Relaxed structures from a DFT study of Sc substituting for Al at the coincidence interface of Al3Sc(111) with O-terminated α-quartz SiO2(0001)

They can include metastable forms and reference structures, such as a clean host or a free molecule. Learned potentials proposed many of the starting structures, and made any amorphous part.

A slab (Al59O48Sc21Si20, net moment 0.5 μB), relaxed in r2SCAN with the first 24 atoms held:
148
Lattice="8.6688 5.0049 0 -8.6688 5.0049 0 0 0 38.53" pbc="T T F"
Si -1.861 3.516 15.063
Si -6.321 6.066 15.087
Si 2.376 6.011 15.206
Si -1.43 8.113 15.268
O 2.099 2.583 15.479
O -2.145 4.993 15.578
O 1.904 7.372 15.944
O 7.324 4.431 16.205
O -1.459 2.54 16.318
O -6.461 5.19 16.513
O -0.917 7.055 16.489
O 2.559 5.065 16.567
Al 2.22 3.282 17.142
Al -2.137 5.674 17.226
Al 2.312 8.431 17.369
Sc 6.624 5.895 17.591
Al -0.446 3.307 17.721
Sc 0.767 5.935 17.681
Al -0.732 8.459 17.805
Al 0.95 0.931 17.948
Al -3.807 3.241 17.94
Al 5.022 3.236 17.925
Al 3.835 5.717 17.895
Sc -4.898 5.806 17.953
Sc 5.978 4.509 6.503
O 4.934 6.164 6.491
O 0.502 8.791 6.639
O 0.286 4.547 6.689
O 8.122 4.965 6.791
O -3.48 7.717 6.767
O 3.002 3.374 7.904
Si -4.369 7.329 8.033
Si 0.573 3.939 8.108
Si 4.941 6.304 8.104
O 1.728 2.707 8.152
Si 0.13 9.302 8.159
O 5.953 5.051 8.394
O -5.046 5.876 8.388
O -3.189 2.663 8.822
O -0.626 3.11 8.829
O 3.483 6.073 8.755
O -7.514 5.103 9.046
O -0.821 8.356 8.991
O 1.061 5.051 9.203
O -3.463 7.566 9.367
Si -6.041 5.54 9.62
Si -1.93 3.06 9.745
Si 2.45 5.522 9.838
Si -2.111 8.157 9.98
O -5.527 4.233 10.443
O -2.212 4.464 10.518
O 2.504 1.73 10.716
O 3.108 4.357 10.781
O 2.077 6.79 10.787
O -1.668 1.947 10.906
O 6.207 4.399 10.931
O -1.529 7.015 10.971
Si 2.803 8.041 11.462
Si 2.839 3.021 11.634
Si -1.715 5.561 11.588
Si 6.901 5.588 11.728
O 8.383 5.085 12.137
O -0.273 5.158 12.2
O 4.178 7.535 12.167
O 4.117 2.686 12.596
O 1.583 3.314 12.627
O 1.819 8.528 12.652
O -2.811 5.685 12.806
O 6.004 5.823 13.07
Si 0.571 9.325 13.249
Si 0.502 4.291 13.3
Si 4.83 6.85 13.461
Si -3.74 6.728 13.609
O -0.609 3.397 14.059
O -0.351 8.277 14.091
O -7.503 5.472 14.206
O -3.233 2.964 14.436
O 1.179 5.331 14.381
O 3.719 6.056 14.354
O -4.825 5.873 14.498
O -2.846 7.662 14.644
Sc -2.07 4.224 19.996
Al 2.329 6.654 20.021
Sc 0.825 9.113 20.047
Al -0.652 1.691 20.105
Al 0.843 4.216 20.102
Al 6.563 4.191 20.079
Al -0.626 6.666 20.103
Al 2.265 1.637 20.179
Al -4.956 4.169 20.238
Al -3.533 6.698 20.224
Al 5.188 6.651 20.173
Sc 3.681 4.128 20.252
Al -2.069 2.507 22.464
Sc 0.822 2.508 22.484
Al 3.711 2.479 22.54
Al -6.418 4.989 22.503
Al -3.509 4.981 22.504
Al -0.633 5.007 22.458
Al 2.238 5.011 22.501
Al 5.154 5.01 22.53
Al 8.046 5.011 22.471
Sc -2.065 7.524 22.489
Al 0.814 7.503 22.476
Sc 3.694 7.482 22.51
Al 0.812 0.831 24.845
Al -0.628 3.337 24.845
Al -2.07 5.84 24.847
Sc 6.596 5.839 24.849
Al -0.621 8.345 24.849
Al -3.53 3.331 24.855
Al 2.251 3.338 24.874
Al 5.155 3.334 24.87
Sc -4.968 5.832 24.87
Sc 0.814 5.844 24.851
Al 3.7 5.84 24.879
Al 2.259 8.333 24.871
Al -0.638 1.678 27.211
Al 2.252 1.664 27.222
Al -4.97 4.169 27.233
Sc -2.079 4.169 27.171
Sc 3.69 4.161 27.236
Al 6.591 4.182 27.226
Al -3.516 6.662 27.206
Al -0.627 6.667 27.23
Al 5.132 6.675 27.226
Sc 0.809 9.173 27.224
Al 0.81 4.202 27.264
Al 2.26 6.674 27.261
Al -3.464 4.982 29.55
Al 3.733 2.441 29.554
Al -2.069 2.533 29.554
Sc 0.807 2.497 29.572
Al -6.451 4.954 29.62
Al -0.627 5.021 29.643
Al 5.082 5.01 29.619
Al 8.035 5.03 29.575
Sc -2.088 7.517 29.559
Sc 3.722 7.526 29.657
Al 2.215 5.013 29.778
Al 0.8 7.429 29.767
Sc 6.546 5.955 31.846
Al 2.415 3.15 31.868
Al 5.102 3.445 31.902
Sc -4.849 5.702 31.869
Al -0.614 8.536 31.893
Al 0.86 0.767 31.978
Al 2.154 8.398 31.954

A slab (Al60O48Sc20Si20), relaxed in r2SCAN with the first 24 atoms held:
148
Lattice="8.6688 5.0049 0 -8.6688 5.0049 0 0 0 38.53" pbc="T T F"
Si -1.861 3.516 15.063
Si -6.321 6.066 15.087
Si 2.376 6.011 15.206
Si -1.43 8.113 15.268
O 2.099 2.583 15.479
O -2.145 4.993 15.578
O 1.904 7.372 15.944
O 7.324 4.431 16.205
O -1.459 2.54 16.318
O -6.461 5.19 16.513
O -0.917 7.055 16.489
O 2.559 5.065 16.567
Al 2.22 3.282 17.142
Al -2.137 5.674 17.226
Al 2.312 8.431 17.369
Sc 6.624 5.895 17.591
Al -0.446 3.307 17.721
Sc 0.767 5.935 17.681
Al -0.732 8.459 17.805
Al 0.95 0.931 17.948
Al -3.807 3.241 17.94
Al 5.022 3.236 17.925
Al 3.835 5.717 17.895
Sc -4.898 5.806 17.953
O 0.53 0.577 6.539
O 5.087 6.652 6.489
O 0.116 4.32 6.681
O -3.37 6.765 6.675
O 0.348 9.238 6.665
O 3.194 3.164 7.446
O 1.873 2.709 7.838
Si -4.314 7.049 7.929
O 7.059 5.727 8.049
Si 5.629 6.499 8.016
Si 0.86 4.028 8.063
Si -0.265 9.828 8.139
O -5.156 5.82 8.567
O 1.784 5.208 8.658
O -2.737 2.896 8.779
O 4.402 5.779 8.805
O -0.828 8.45 8.826
O -3.407 7.69 9.129
O -0.155 3.55 9.247
O -7.764 5.339 9.152
Si 3.016 5.575 9.609
Si -6.282 5.684 9.707
Si -2.06 8.214 9.829
Si -1.612 3.266 9.865
O 2.536 6.933 10.348
O -2.154 4.578 10.639
O 6.274 4.586 10.626
O 2.35 1.981 10.679
O -5.742 4.503 10.681
O 3.257 4.462 10.777
O -1.574 7.156 10.949
O -1.467 2.066 10.957
Si 2.796 8.098 11.402
Si 2.836 3.171 11.634
Si 6.928 5.644 11.634
Si -1.697 5.73 11.65
O -4.531 2.707 12.232
O 8.325 5.041 12.175
O -0.244 5.381 12.268
O 1.605 8.218 12.505
O 4.075 2.733 12.61
O 1.607 3.532 12.628
O -2.788 5.818 12.854
O 5.904 5.831 12.895
Si 0.566 9.225 13.198
Si 0.47 4.408 13.322
Si 4.798 6.873 13.421
Si -3.768 6.812 13.643
O -0.642 3.448 14.004
O -7.355 5.343 14.103
O -0.357 8.24 14.103
O 3.677 6.049 14.29
O -3.214 2.895 14.463
O 1.107 5.358 14.487
O -4.799 5.92 14.547
O -2.882 7.746 14.68
Sc -2.069 4.223 19.996
Al 2.33 6.654 20.023
Sc 0.825 9.113 20.047
Al -0.651 1.692 20.105
Al 0.843 4.217 20.103
Al 6.563 4.192 20.079
Al -0.626 6.667 20.103
Al 2.265 1.637 20.18
Al -4.955 4.17 20.24
Al -3.532 6.698 20.224
Al 5.188 6.651 20.174
Sc 3.682 4.128 20.253
Al -2.069 2.507 22.466
Sc 0.82 2.508 22.485
Al 3.711 2.48 22.54
Al -6.419 4.991 22.504
Al -3.508 4.983 22.507
Al -0.635 5.007 22.46
Al 2.239 5.01 22.502
Al 5.154 5.01 22.532
Al 8.045 5.012 22.475
Sc -2.064 7.524 22.488
Al 0.813 7.501 22.474
Sc 3.694 7.483 22.512
Al 0.811 0.84 24.848
Sc 0.812 5.846 24.849
Al -3.524 3.337 24.857
Al -0.629 3.34 24.852
Al 2.248 3.338 24.871
Al 5.154 3.336 24.866
Sc -4.97 5.834 24.872
Al -2.074 5.849 24.856
Al 3.7 5.841 24.876
Sc 6.595 5.843 24.854
Al -0.626 8.346 24.85
Al 2.253 8.338 24.865
Al -0.636 1.678 27.22
Al 2.256 1.672 27.232
Al -4.973 4.175 27.23
Sc -2.081 4.175 27.188
Al 0.802 4.186 27.245
Sc 3.693 4.172 27.232
Al 6.592 4.177 27.22
Al -3.521 6.678 27.218
Al -0.63 6.67 27.24
Al 5.143 6.675 27.228
Sc 0.81 9.179 27.22
Al 2.244 6.669 27.25
Sc 0.811 2.468 29.59
Al 3.701 2.514 29.592
Al -2.055 2.559 29.569
Al -6.434 4.95 29.625
Al -3.474 5.007 29.572
Al 5.078 5.025 29.626
Al 8.039 5.014 29.588
Sc -2.117 7.544 29.584
Sc 3.718 7.526 29.603
Al -0.622 5.02 29.671
Al 2.181 5.008 29.724
Al 0.768 7.461 29.723
Al 2.403 3.298 31.938
Sc -4.876 5.787 31.871
Sc 6.577 5.955 31.868
Al -0.6 8.504 31.93
Al 0.891 0.734 32.029
Al 5.088 3.473 32.031
Al 3.594 5.776 31.955
Al 2.138 8.305 31.951

A slab (Al59O48Sc21Si20, net moment 0.6 μB), relaxed in r2SCAN with the first 24 atoms held:
148
Lattice="8.6688 5.0049 0 -8.6688 5.0049 0 0 0 38.53" pbc="T T F"
Si -1.861 3.516 15.063
Si -6.321 6.066 15.087
Si 2.376 6.011 15.206
Si -1.43 8.113 15.268
O 2.099 2.583 15.479
O -2.145 4.993 15.578
O 1.904 7.372 15.944
O 7.324 4.431 16.205
O -1.459 2.54 16.318
O -6.461 5.19 16.513
O -0.917 7.055 16.489
O 2.559 5.065 16.567
Al 2.22 3.282 17.142
Al -2.137 5.674 17.226
Al 2.312 8.431 17.369
Sc 6.624 5.895 17.591
Al -0.446 3.307 17.721
Sc 0.767 5.935 17.681
Al -0.732 8.459 17.805
Al 0.95 0.931 17.948
Al -3.807 3.241 17.94
Al 5.022 3.236 17.925
Al 3.835 5.717 17.895
Sc -4.898 5.806 17.953
O -3.612 6.886 6.506
O 5.613 6.523 6.59
O 0.326 4.586 6.685
O 1.125 9.075 6.746
O 3.015 3.181 7.555
O 6.409 5.555 7.607
O 1.83 8.016 7.742
Si -4.369 7.157 7.885
O 1.749 2.617 8.007
Si 0.681 3.913 8.087
Si 5.178 6.472 8.147
Si 0.671 9.011 8.297
O 3.816 5.803 8.621
O -4.995 5.878 8.665
O -0.742 8.431 8.75
O -0.554 3.216 8.879
O -3.354 7.87 8.947
O 1.304 5.027 9.095
O -3.139 2.671 9.157
O -7.525 5.138 9.35
Si 2.667 5.576 9.72
Si -2.024 8.302 9.712
Si -6.058 5.649 9.839
Si -1.786 3.175 9.889
O 2.303 6.986 10.438
O -2.106 4.62 10.538
O 6.355 4.721 10.456
O 2.457 1.956 10.777
O -5.458 4.478 10.798
O 3.227 4.529 10.845
O -1.649 7.22 10.865
O -1.448 2.136 11.101
Si 2.852 8.082 11.473
Si 6.972 5.643 11.628
Si -1.725 5.784 11.573
Si 2.835 3.215 11.693
O 8.357 4.977 12.121
O 4.175 7.496 12.188
O -0.292 5.447 12.253
O 1.542 3.553 12.599
O 1.723 8.306 12.618
O 4.068 2.842 12.693
O -2.842 5.859 12.759
O 5.952 5.704 12.912
Si 0.579 9.247 13.227
Si 0.431 4.46 13.298
Si 4.847 6.761 13.435
Si -3.778 6.827 13.635
O -0.648 3.488 14
O -7.424 5.407 14.133
O -0.359 8.246 14.097
O 3.714 5.998 14.337
O -3.178 2.854 14.414
O 1.112 5.4 14.445
O -4.817 5.903 14.5
O -2.872 7.712 14.687
Sc -2.069 4.223 19.995
Al 2.331 6.654 20.021
Sc 0.826 9.114 20.046
Al -0.65 1.692 20.105
Al 0.844 4.216 20.101
Al 6.563 4.191 20.079
Al -0.625 6.666 20.102
Al 2.266 1.637 20.179
Al -4.954 4.171 20.239
Al -3.532 6.698 20.223
Al 5.188 6.65 20.174
Sc 3.683 4.128 20.253
Al -2.068 2.508 22.466
Sc 0.822 2.509 22.483
Al 3.711 2.482 22.541
Al -6.419 4.99 22.503
Al -3.508 4.984 22.505
Al -0.635 5.007 22.459
Al 2.239 5.011 22.502
Al 5.155 5.01 22.534
Al 8.045 5.013 22.473
Sc -2.065 7.524 22.487
Al 0.813 7.503 22.474
Sc 3.696 7.483 22.509
Al 0.813 0.841 24.845
Al -0.627 3.341 24.848
Sc 0.812 5.847 24.849
Al -0.627 8.347 24.847
Al -3.521 3.338 24.853
Al 2.253 3.342 24.873
Al 5.154 3.338 24.874
Sc -4.969 5.837 24.874
Al -2.074 5.85 24.852
Al 3.701 5.839 24.877
Sc 6.593 5.843 24.855
Al 2.257 8.338 24.862
Al -0.636 1.677 27.209
Al 2.261 1.678 27.234
Al -4.968 4.173 27.221
Sc -2.078 4.177 27.182
Al 0.804 4.19 27.244
Al 6.59 4.179 27.23
Al -3.525 6.682 27.232
Al -0.636 6.679 27.224
Al 5.144 6.672 27.232
Sc 0.813 9.185 27.205
Sc 3.694 4.178 27.25
Al 2.24 6.671 27.25
Sc 0.796 2.473 29.563
Al -2.067 2.557 29.554
Al -6.411 4.963 29.594
Al -3.471 5.012 29.573
Al 8.053 5.002 29.594
Sc -2.09 7.536 29.58
Sc 3.713 7.525 29.582
Al 3.727 2.522 29.67
Al -0.616 5.025 29.655
Al 2.189 4.994 29.749
Al 5.093 5.007 29.692
Al 0.775 7.471 29.684
Al 0.906 0.714 31.944
Al 2.366 3.219 31.929
Sc -4.901 5.698 31.9
Sc 6.643 6.027 31.887
Al 2.122 8.256 31.903
Al 3.627 5.821 32.025
Al -0.565 8.47 31.957
Sc 5.153 3.433 32.338

A slab (Al59O48Sc21Si20, net moment 1.6 μB), relaxed in r2SCAN with the first 24 atoms held:
148
Lattice="8.6688 5.0049 0 -8.6688 5.0049 0 0 0 38.53" pbc="T T F"
Si -1.861 3.516 15.063
Si -6.321 6.066 15.087
Si 2.376 6.011 15.206
Si -1.43 8.113 15.268
O 2.099 2.583 15.479
O -2.145 4.993 15.578
O 1.904 7.372 15.944
O 7.324 4.431 16.205
O -1.459 2.54 16.318
O -6.461 5.19 16.513
O -0.917 7.055 16.489
O 2.559 5.065 16.567
Al 2.22 3.282 17.142
Al -2.137 5.674 17.226
Al 2.312 8.431 17.369
Sc 6.624 5.895 17.591
Al -0.446 3.307 17.721
Sc 0.767 5.935 17.681
Al -0.732 8.459 17.805
Al 0.95 0.931 17.948
Al -3.807 3.241 17.94
Al 5.022 3.236 17.925
Al 3.835 5.717 17.895
Sc -4.898 5.806 17.953
O -3.621 6.888 6.498
O 5.615 6.52 6.592
O 0.319 4.587 6.687
O 1.13 9.074 6.746
O 3.016 3.185 7.555
O 6.412 5.555 7.61
O 1.834 8.016 7.744
Si -4.369 7.158 7.883
O 1.749 2.62 8.003
Si 0.68 3.916 8.087
Si 5.18 6.472 8.149
Si 0.674 9.011 8.296
O 3.819 5.801 8.625
O -4.994 5.879 8.665
O -0.74 8.432 8.748
O -0.549 3.215 8.884
O -3.351 7.869 8.942
O 1.306 5.029 9.095
O -3.138 2.672 9.157
O -7.522 5.138 9.35
Si 2.667 5.578 9.721
Si -2.022 8.302 9.71
Si -6.056 5.65 9.839
Si -1.785 3.175 9.891
O 2.304 6.989 10.436
O -2.106 4.62 10.539
O 6.356 4.72 10.455
O 2.458 1.958 10.775
O -5.456 4.481 10.801
O 3.226 4.532 10.848
O -1.649 7.22 10.863
O -1.449 2.136 11.103
Si 2.853 8.083 11.473
Si 6.972 5.641 11.628
Si -1.724 5.785 11.573
Si 2.835 3.216 11.694
O 8.357 4.976 12.121
O 4.175 7.496 12.188
O -0.291 5.449 12.253
O 1.541 3.552 12.6
O 1.724 8.306 12.619
O 4.067 2.842 12.694
O -2.841 5.861 12.759
O 5.951 5.702 12.912
Si 0.579 9.247 13.227
Si 0.431 4.46 13.298
Si 4.848 6.76 13.435
Si -3.779 6.827 13.635
O -0.648 3.489 14
O -7.425 5.407 14.133
O -0.359 8.246 14.097
O 3.714 5.997 14.337
O -3.177 2.853 14.414
O 1.112 5.4 14.446
O -4.817 5.903 14.5
O -2.872 7.713 14.687
Sc -2.069 4.222 19.994
Al 2.331 6.654 20.023
Sc 0.825 9.112 20.045
Al -0.65 1.692 20.106
Al 0.843 4.216 20.104
Al 6.563 4.191 20.081
Al -0.626 6.666 20.102
Al 2.266 1.635 20.18
Al -4.955 4.17 20.238
Al 5.188 6.65 20.175
Al -3.533 6.696 20.223
Sc 3.682 4.127 20.251
Al -2.068 2.505 22.466
Sc 0.824 2.505 22.488
Al 3.712 2.48 22.539
Al -6.417 4.988 22.502
Al -3.506 4.981 22.504
Al -0.635 5.003 22.461
Al 2.24 5.009 22.504
Al 5.153 5.006 22.535
Al 8.043 5.01 22.474
Sc -2.065 7.521 22.488
Al 0.813 7.496 22.473
Sc 3.697 7.481 22.513
Al 0.815 0.841 24.848
Al -0.628 3.339 24.846
Al -0.629 8.34 24.837
Al -3.524 3.335 24.858
Al 2.254 3.337 24.876
Al 5.155 3.333 24.872
Sc -4.963 5.836 24.866
Al -2.073 5.848 24.858
Sc 0.814 5.843 24.855
Al 3.702 5.84 24.876
Sc 6.596 5.841 24.86
Al 2.261 8.336 24.865
Al -0.637 1.67 27.222
Al -4.969 4.169 27.238
Sc -2.067 4.162 27.186
Al 0.805 4.185 27.236
Sc 3.687 4.183 27.243
Al 6.577 4.16 27.229
Al -3.529 6.669 27.239
Al -0.643 6.664 27.243
Al 5.142 6.672 27.231
Sc 0.777 9.163 27.182
Al 2.263 1.663 27.25
Al 2.244 6.683 27.265
Al -2.059 2.546 29.583
Sc 0.758 2.533 29.583
Al 3.714 2.517 29.623
Al -3.461 4.993 29.577
Al 5.086 4.997 29.646
Al 8.025 5.033 29.591
Sc -2.104 7.546 29.623
Sc 3.763 7.469 29.637
Sc -6.414 4.975 29.71
Al -0.637 5.038 29.66
Al 0.78 7.445 29.705
Al 2.181 4.99 29.752
Sc 6.564 5.941 31.9
Al -0.506 8.536 31.948
Al 2.378 3.186 31.952
Al 5.067 3.471 32.048
Al 3.571 5.742 31.987
Sc -4.72 5.769 31.98
Al 2.165 8.211 31.972
Al 0.883 0.808 32.118

A slab (Al59O48Sc21Si20, net moment 1.6 μB), relaxed in r2SCAN with the first 24 atoms held:
148
Lattice="8.6688 5.0049 0 -8.6688 5.0049 0 0 0 38.53" pbc="T T F"
Si -1.861 3.516 15.063
Si -6.321 6.066 15.087
Si 2.376 6.011 15.206
Si -1.43 8.113 15.268
O 2.099 2.583 15.479
O -2.145 4.993 15.578
O 1.904 7.372 15.944
O 7.324 4.431 16.205
O -1.459 2.54 16.318
O -6.461 5.19 16.513
O -0.917 7.055 16.489
O 2.559 5.065 16.567
Al 2.22 3.282 17.142
Al -2.137 5.674 17.226
Al 2.312 8.431 17.369
Sc 6.624 5.895 17.591
Al -0.446 3.307 17.721
Sc 0.767 5.935 17.681
Al -0.732 8.459 17.805
Al 0.95 0.931 17.948
Al -3.807 3.241 17.94
Al 5.022 3.236 17.925
Al 3.835 5.717 17.895
Sc -4.898 5.806 17.953
O -3.621 6.888 6.499
O 5.613 6.521 6.591
O 0.32 4.587 6.688
O 1.13 9.074 6.747
O 3.017 3.184 7.556
O 6.41 5.556 7.609
O 1.834 8.016 7.744
Si -4.369 7.157 7.884
O 1.75 2.62 8.004
Si 0.681 3.915 8.088
Si 5.179 6.473 8.149
Si 0.674 9.011 8.297
O 3.819 5.802 8.625
O -4.993 5.878 8.666
O -0.739 8.431 8.75
O -0.549 3.215 8.885
O -3.35 7.869 8.943
O 1.306 5.027 9.097
O -3.138 2.672 9.157
O -7.522 5.138 9.351
Si 2.668 5.578 9.723
Si -2.022 8.302 9.711
Si -6.055 5.649 9.84
Si -1.785 3.174 9.891
O 2.304 6.989 10.437
O -2.106 4.62 10.539
O 6.356 4.72 10.456
O 2.459 1.958 10.776
O -5.456 4.481 10.802
O 3.227 4.532 10.849
O -1.649 7.22 10.864
O -1.45 2.136 11.104
Si 2.854 8.083 11.474
Si 6.972 5.641 11.629
Si -1.724 5.784 11.574
Si 2.835 3.216 11.694
O 8.357 4.976 12.12
O 4.176 7.495 12.188
O -0.291 5.448 12.253
O 1.541 3.552 12.6
O 1.725 8.306 12.62
O 4.068 2.842 12.694
O -2.841 5.86 12.76
O 5.951 5.702 12.913
Si 0.579 9.246 13.227
Si 0.432 4.46 13.298
Si 4.848 6.76 13.435
Si -3.778 6.827 13.635
O -0.648 3.489 14
O -7.425 5.407 14.133
O -0.359 8.246 14.097
O 3.715 5.997 14.337
O -3.177 2.853 14.414
O 1.113 5.4 14.445
O -4.817 5.902 14.5
O -2.872 7.712 14.688
Sc -2.069 4.223 19.993
Al 2.329 6.653 20.023
Sc 0.825 9.112 20.044
Al -0.651 1.692 20.107
Al 0.844 4.217 20.102
Al 6.563 4.193 20.08
Al -0.624 6.665 20.105
Al 2.266 1.635 20.18
Al -4.955 4.17 20.238
Al -3.532 6.697 20.223
Al 5.188 6.651 20.174
Sc 3.682 4.128 20.253
Al -2.069 2.508 22.467
Sc 0.822 2.505 22.484
Al 3.713 2.477 22.539
Al -6.419 4.989 22.503
Al -3.506 4.982 22.503
Al -0.633 5.005 22.459
Al 2.237 5.012 22.501
Al 5.156 5.011 22.532
Al 8.044 5.012 22.475
Sc -2.064 7.523 22.49
Al 0.814 7.503 22.476
Sc 3.694 7.484 22.51
Al -0.625 3.336 24.845
Al -0.62 8.348 24.849
Al 0.813 0.839 24.853
Al -3.523 3.337 24.856
Al 2.247 3.333 24.868
Al 5.157 3.332 24.865
Sc -4.968 5.827 24.869
Al -2.071 5.846 24.854
Sc 0.814 5.845 24.857
Al 3.7 5.849 24.865
Sc 6.597 5.841 24.859
Al 2.256 8.339 24.871
Al -0.636 1.676 27.218
Al 2.25 1.676 27.243
Sc -2.064 4.17 27.179
Sc 3.701 4.212 27.197
Al 6.59 4.174 27.226
Al -3.52 6.676 27.231
Al -0.63 6.672 27.235
Al 5.14 6.69 27.232
Sc 0.803 9.177 27.232
Al -4.972 4.187 27.253
Al 0.819 4.178 27.257
Al 2.247 6.684 27.266
Sc 0.727 2.474 29.614
Al -2.089 2.573 29.575
Al -3.447 4.994 29.582
Al -0.614 5.026 29.642
Al 5.12 5.035 29.632
Al 8.046 5.009 29.61
Sc -2.046 7.533 29.596
Sc 3.716 7.512 29.642
Sc 3.705 2.499 29.69
Al -6.439 4.941 29.67
Al 2.167 4.995 29.738
Al 0.787 7.454 29.746
Sc 6.637 6.002 31.89
Al 5.189 3.473 32.007
Sc -4.826 5.653 31.981
Al 3.587 5.688 31.994
Al 2.125 8.269 31.994
Al -0.583 8.528 31.981
Al 0.952 0.756 32.074
Al 2.369 3.263 32.063

A slab (Al59O48Sc21Si20, net moment 2.8 μB), relaxed in r2SCAN with the first 24 atoms held:
148
Lattice="8.6688 5.0049 0 -8.6688 5.0049 0 0 0 38.53" pbc="T T F"
Si -1.861 3.516 15.063
Si -6.321 6.066 15.087
Si 2.376 6.011 15.206
Si -1.43 8.113 15.268
O 2.099 2.583 15.479
O -2.145 4.993 15.578
O 1.904 7.372 15.944
O 7.324 4.431 16.205
O -1.459 2.54 16.318
O -6.461 5.19 16.513
O -0.917 7.055 16.489
O 2.559 5.065 16.567
Al 2.22 3.282 17.142
Al -2.137 5.674 17.226
Al 2.312 8.431 17.369
Sc 6.624 5.895 17.591
Al -0.446 3.307 17.721
Sc 0.767 5.935 17.681
Al -0.732 8.459 17.805
Al 0.95 0.931 17.948
Al -3.807 3.241 17.94
Al 5.022 3.236 17.925
Al 3.835 5.717 17.895
Sc -4.898 5.806 17.953
O -3.625 6.889 6.498
O 5.613 6.523 6.592
O 0.32 4.587 6.686
O 1.132 9.071 6.747
O 3.015 3.185 7.558
O 6.41 5.556 7.609
O 1.834 8.013 7.746
Si -4.37 7.158 7.884
O 1.748 2.62 8.004
Si 0.679 3.915 8.087
Si 5.178 6.472 8.149
Si 0.674 9.01 8.297
O 3.817 5.802 8.624
O -4.994 5.879 8.666
O -0.74 8.432 8.748
O -0.552 3.216 8.882
O -3.351 7.869 8.942
O 1.304 5.028 9.096
O -3.139 2.671 9.159
O -7.522 5.137 9.35
Si 2.666 5.577 9.721
Si -2.023 8.302 9.71
Si -6.056 5.648 9.84
Si -1.786 3.174 9.891
O 2.303 6.987 10.438
O -2.106 4.619 10.54
O 6.356 4.72 10.456
O 2.458 1.956 10.778
O -5.456 4.479 10.8
O 3.226 4.53 10.846
O -1.649 7.219 10.862
O -1.448 2.135 11.103
Si 2.853 8.082 11.474
Si 6.972 5.641 11.628
Si -1.725 5.784 11.573
Si 2.834 3.215 11.694
O 8.357 4.976 12.12
O 4.175 7.495 12.188
O -0.291 5.449 12.254
O 1.54 3.553 12.599
O 1.725 8.306 12.62
O 4.067 2.843 12.694
O -2.841 5.861 12.759
O 5.952 5.702 12.912
Si 0.579 9.246 13.227
Si 0.431 4.46 13.298
Si 4.848 6.76 13.435
Si -3.779 6.827 13.635
O -0.648 3.489 14
O -7.425 5.407 14.133
O -0.358 8.246 14.097
O 3.715 5.997 14.337
O -3.177 2.853 14.413
O 1.113 5.4 14.446
O -4.817 5.903 14.5
O -2.872 7.712 14.687
Sc -2.071 4.222 19.998
Al 2.331 6.654 20.022
Sc 0.825 9.112 20.045
Al -0.652 1.692 20.104
Al 0.843 4.216 20.101
Al 6.563 4.19 20.079
Al -0.626 6.665 20.103
Al 2.266 1.633 20.181
Sc 3.681 4.125 20.25
Al -4.956 4.168 20.238
Al -3.534 6.695 20.226
Al 5.187 6.65 20.173
Al -2.069 2.506 22.465
Sc 0.82 2.507 22.48
Al 3.71 2.479 22.543
Al -6.419 4.989 22.506
Al -3.51 4.984 22.512
Al -0.634 5.007 22.459
Al 2.241 5.008 22.498
Al 5.154 5.006 22.528
Al 8.046 5.01 22.471
Sc -2.066 7.52 22.49
Al 0.813 7.502 22.472
Sc 3.695 7.484 22.513
Al 0.814 0.837 24.845
Al -0.631 3.341 24.841
Sc 0.813 5.85 24.842
Sc 6.594 5.838 24.845
Al -0.622 8.348 24.843
Al -3.523 3.339 24.867
Al 2.248 3.336 24.867
Al 5.154 3.328 24.871
Sc -4.972 5.833 24.883
Al -2.076 5.846 24.866
Al 3.7 5.833 24.866
Al 2.259 8.342 24.871
Al -0.627 1.671 27.199
Al 2.256 1.671 27.235
Sc -2.061 4.165 27.197
Al 0.811 4.19 27.23
Sc 3.69 4.166 27.227
Al 6.59 4.176 27.206
Al -0.633 6.675 27.227
Al 2.245 6.673 27.229
Al 5.134 6.671 27.201
Sc 0.811 9.184 27.223
Al -4.953 4.195 27.29
Al -3.53 6.647 27.281
Al -2.069 2.426 29.494
Sc 0.803 2.484 29.571
Al 5.058 4.991 29.606
Al 8.027 5.034 29.575
Al -0.535 5.088 29.622
Sc 3.684 7.457 29.577
Sc -2.079 7.597 29.564
Al 3.695 2.496 29.656
Al -6.41 4.985 29.666
Al 2.179 5.011 29.669
Al 0.798 7.503 29.716
Sc -3.386 4.929 29.933
Al 2.276 3.456 31.944
Sc 6.474 5.949 31.853
Al 2.186 8.371 31.92
Al -0.657 8.504 31.902
Al 0.725 0.749 32.016
Al 5.04 3.443 31.979
Al 3.52 5.798 31.963
Sc -5.147 5.968 32.118
